Relaxed structures from a DFT study of Cl on O's site in a stack of amorphous HfO2 between TaN(001) electrodes with 4.8 more O per nm²

They can include metastable forms and reference structures, such as a clean host or a free molecule. Learned potentials proposed many of the starting structures, and made any amorphous part.

A periodic cell (ClHf57N65O125Ta65), relaxed in r2SCAN:
313
Lattice="11.2093 0 0 0 11.2093 0 -0.2153 0.2225 28.7962" pbc="T T T"
Ta 10.743 0.118 0
Ta 3.623 1.114 0.033
Ta 7.1 6.267 0.034
N 5.807 1.291 0.051
Ta 7.854 1.886 0.063
Ta 1.049 2.736 0.095
Ta 5.504 3.545 0.062
Ta 9.702 4.256 0.114
Ta 1.937 9.737 0.065
N 4.128 10.143 0.122
N 8.332 10.788 0.095
N 3.25 3.206 0.162
N 0.569 4.852 0.192
N 5.021 5.701 0.158
N 9.257 6.544 0.194
N 2.328 7.616 0.228
N 6.802 8.346 0.186
N 11.027 9.208 0.152
N 2.836 5.395 1.523
Ta 1.585 0.525 2.021
Ta 7.581 3.883 2.037
N 0.198 7.024 1.963
N 8.933 8.732 1.998
N 3.669 1.241 2.135
Ta 10.22 2.35 2.07
N 4.537 7.963 2.086
N 6.192 10.367 2.06
N 7.041 6.042 2.229
N 10.548 0.104 2.306
Ta 5.856 1.327 2.316
N 8.076 1.718 2.25
Ta 3.166 3.439 2.294
N 5.389 3.551 2.295
Ta 0.841 4.973 2.315
Ta 9.213 6.63 2.342
Ta 2.402 7.306 2.328
Ta 6.768 8.286 2.341
N 2.011 9.517 2.258
Ta 4.055 10.22 2.27
Ta 8.292 10.745 2.252
N 1.131 2.736 2.354
N 9.765 4.473 2.394
Ta 4.823 5.718 2.364
Ta 11.093 9.165 2.352
N 1.59 0.609 4.236
Ta 0.225 7.075 4.245
Ta 3.712 0.87 4.254
N 10.042 2.189 4.277
N 7.48 3.962 4.314
Ta 4.54 7.772 4.308
Ta 8.741 8.627 4.344
Ta 7.855 1.737 4.414
Ta 7.175 6.237 4.379
Ta 6.305 10.591 4.383
N 8.542 10.834 4.382
Ta 10.683 0.128 4.544
N 3.146 3.068 4.513
Ta 5.241 3.674 4.49
N 0.605 4.886 4.498
Ta 2.82 5.327 4.484
N 2.373 7.558 4.543
Ta 1.783 9.676 4.454
N 4.08 9.969 4.547
N 5.703 1.534 4.595
Ta 0.99 2.662 4.567
Ta 9.676 4.354 4.646
N 9.351 6.505 4.581
N 6.586 8.402 4.639
N 10.834 9.154 4.577
N 5.023 5.762 4.699
Ta 1.371 0.671 6.543
N 3.497 0.929 6.491
N 0.281 6.96 6.453
N 7.856 1.784 6.586
Ta 10.072 2.388 6.596
Ta 7.72 3.979 6.557
N 7.152 6.175 6.638
N 4.425 7.908 6.569
N 8.761 8.761 6.583
N 1.92 9.737 6.617
N 6.205 10.573 6.561
Ta 8.374 10.824 6.569
Ta 3.352 3.097 6.728
N 5.54 3.686 6.656
Ta 0.561 4.742 6.673
N 2.748 5.318 6.698
Ta 5.581 1.501 6.809
Ta 9.342 6.76 6.761
Ta 2.334 7.575 6.753
Ta 11.003 9.14 6.785
N 10.461 0.161 6.88
N 1.095 2.743 6.853
Ta 6.525 8.343 6.865
Ta 4.08 10.066 6.864
N 9.717 4.576 6.978
Ta 4.937 5.762 6.957
Ta 0.149 7.177 8.644
N 1.505 0.524 8.744
Ta 8.062 2.066 8.727
N 10.181 2.338 8.721
N 7.541 4.075 8.749
N 0.642 5.022 8.715
N 8.371 10.861 8.701
Ta 3.733 0.906 8.828
Ta 6.3 10.345 8.791
N 3.032 3.047 8.865
Ta 5.2 3.653 8.881
Ta 2.828 5.241 8.943
Ta 7.13 6.148 8.857
N 9.246 6.631 8.943
N 2.394 7.386 8.91
Ta 4.505 7.814 8.907
Ta 2.021 9.587 8.882
N 5.928 1.458 8.964
N 6.968 8.331 9.032
N 10.889 9.255 8.956
N 4.147 9.944 9.127
Ta 10.399 11.206 9.168
N 4.96 5.749 9.265
Ta 0.985 2.463 9.441
Ta 9.802 4.384 9.351
Ta 8.872 8.717 9.713
O 11.099 1.037 10.685
O 7.975 2.136 10.725
O -0.021 3.716 10.768
O 6.252 10.541 10.783
O 4.047 0.782 10.948
O 5.114 3.445 10.891
O 7.006 5.951 10.86
O 9.438 10.272 10.919
O 2.72 5.089 10.984
Cl 0.246 7.174 11.033
O 4.593 7.871 11.032
O 2.222 9.564 10.99
O 1.93 2.301 11.192
O 9.104 4.645 11.189
Hf 6.087 1.335 11.271
Hf 5.11 5.942 11.538
O 8.626 7.997 11.509
Hf 4.272 9.932 11.55
Hf 0.876 4.999 12.147
Hf 3.535 3.035 12.311
Hf 8.361 6.117 12.448
Hf 0.812 1.058 12.501
Hf 8.766 2.812 12.508
Hf 1.439 8.704 12.721
O 0.279 10.364 12.707
Hf 9.393 9.615 12.844
O 7.538 1.214 12.862
O 5.206 2.216 13.049
O 6.386 6.744 13.035
O 5.365 10.734 13.049
O 7.504 4.304 13.094
O 4.343 4.864 13.101
O 10.525 2.065 13.313
O 2.604 1.361 13.417
O 1.918 3.978 13.411
O 10.459 5.46 13.362
O 1.67 6.602 13.368
O 10.575 8.133 13.354
O 3.263 9.257 13.36
O 7.766 9.002 14.135
Hf 6.031 0.85 14.23
O 9.432 10.901 14.409
O 8.588 2.763 14.717
Hf 3.097 5.258 14.692
O 4.289 7.016 14.717
O 8.35 6.303 14.756
Hf -0.075 6.809 14.838
Hf 6.361 7.595 14.823
O 1.312 8.659 14.922
Hf 7.388 4.343 15.12
O 0.697 0.5 15.17
O 3.425 3.227 15.242
Hf 2.593 1.234 15.432
Hf 9.984 1.482 15.404
Hf 3.373 8.634 15.45
O 4.516 0.695 15.614
O 5.278 9.275 15.745
O 7.132 0.234 15.813
O 1.663 6.221 15.881
O 10.098 8.412 15.914
Hf 8.393 9.833 15.932
O 6.162 3.109 16.087
O 6.304 5.962 16.14
O -0.068 2.902 16.248
Hf 0.434 9.893 16.25
O 2.582 10.382 16.545
O 10.534 5.768 16.639
O 7.45 8.155 16.682
O 3.782 5.197 16.804
O 9.922 10.917 16.817
O 8.423 4.415 16.93
Hf 8.651 6.535 16.912
Hf 4.325 3.262 17.077
Hf 5.552 10.834 17.132
O 2.671 2.016 17.303
O 3.548 7.723 17.303
O 8.979 1.89 17.465
Hf 10.412 3.945 17.668
O 5.418 1.616 17.913
Hf 2.139 6.267 17.893
Hf 5.293 6.444 17.923
O 0.915 8.881 17.933
O 7.291 10.264 17.964
Hf 7.248 2.806 18.108
O 0.796 0.465 18.196
O 1.269 4.376 18.407
O 9.5 7.592 18.409
O 5.74 4.33 18.486
Hf 10.036 0.506 18.732
O 7.377 6.348 18.666
Hf 2.349 10.306 18.785
O 4.499 10.632 18.866
Hf 1.696 2.321 19.037
O 10.872 2.478 19.144
O 5.667 8.127 19.126
Hf 7.708 8.564 19.09
O 3.752 5.963 19.209
O 3.649 3.124 19.278
O 8.522 3.739 19.391
O 9.423 9.886 19.445
O 1.013 6.803 19.541
Hf 10.916 8.425 19.628
O 6.815 1.654 19.823
Hf 4.725 1.356 19.898
O 2.695 0.827 20.015
O 2.98 8.988 20.185
O 0.791 10.083 20.17
O 10.344 5.036 20.34
O 9.192 1.203 20.437
Hf 4.566 4.545 20.427
Hf 8.256 5.468 20.43
O 8.527 7.447 20.751
Hf 4.885 9.088 20.83
Hf 10.036 2.968 21.009
O 7.082 9.505 20.965
Hf 1.125 5.413 21.073
O 1.028 3.204 21.248
Hf 7.512 0.392 21.308
O 6.388 4.97 21.267
O 5.335 11.311 21.405
O 4.916 2.774 21.517
O 3.104 5.022 21.687
O 4.833 7.401 21.831
O 10.909 8.432 21.753
Hf 1.74 9.51 21.915
O 8.616 4.178 22.136
O 1.929 7.235 22.134
Hf 8.656 8.627 22.402
O 3.645 9.906 22.438
O 8.976 10.638 22.413
O 7.258 1.712 22.728
O 10.422 1.921 22.665
O 0.931 11.252 22.652
O 0.155 5.364 22.782
Hf 6.361 3.538 22.858
Hf 3.751 6.428 23.17
O 9.369 6.881 23.177
Hf 1.093 2.358 23.302
Hf 4.455 0.294 23.363
Hf 0.319 7.366 23.522
Hf 10.419 11.117 23.728
O 4.85 4.734 23.874
Hf 9.446 4.899 23.882
O 2.864 1.424 23.965
O 7.425 8.424 24.007
O 1.493 9.017 24.048
O 6.254 10.84 24.011
O 10.06 9.063 24.209
O 5.324 2.143 24.331
O 2.139 3.823 24.31
O 4.566 7.942 24.526
O 7.611 3.491 24.556
O 10.789 3.547 24.63
O 2.164 6.604 24.615
O 9.076 1.012 24.788
O 0.51 1.136 24.989
Hf 7.138 1.33 25.04
O 8.08 5.845 25.002
O 3.766 10.435 25.035
O 10.692 6.258 25.098
Hf 8.951 7.659 25.33
Hf 6.074 9.275 25.308
Hf 3.922 3.39 25.352
Hf 2.869 8.414 25.519
Hf 0.998 4.889 25.679
Hf 2.251 0.386 25.805
Hf 10.074 2.248 26.286
Hf 7.368 4.506 26.408
O 7.829 8.949 26.522
O 6.35 11.166 26.504
O 2.88 4.702 26.57
O 3.414 1.71 26.674
O 5.398 3.784 26.748
O 7.827 2.236 26.775
O 9.411 4.322 26.799
O 1.912 9.826 26.79
O 10.305 0.326 26.928
O 0.663 3.187 26.878
O 6.78 6.407 26.961
O 10.034 8.015 27.039
O 1.052 6.508 27.067
O 3.546 7.216 27.055
O 5.061 9.117 27.069
Ta 2.638 5.827 28.253
Ta 6 10.575 28.335
Ta 8.711 8.908 28.381
N 1.366 0.89 28.483
N 9.829 2.375 28.625
N 7.353 4.314 28.616
Ta -0.046 7.26 28.574
Ta 4.358 8.102 28.682
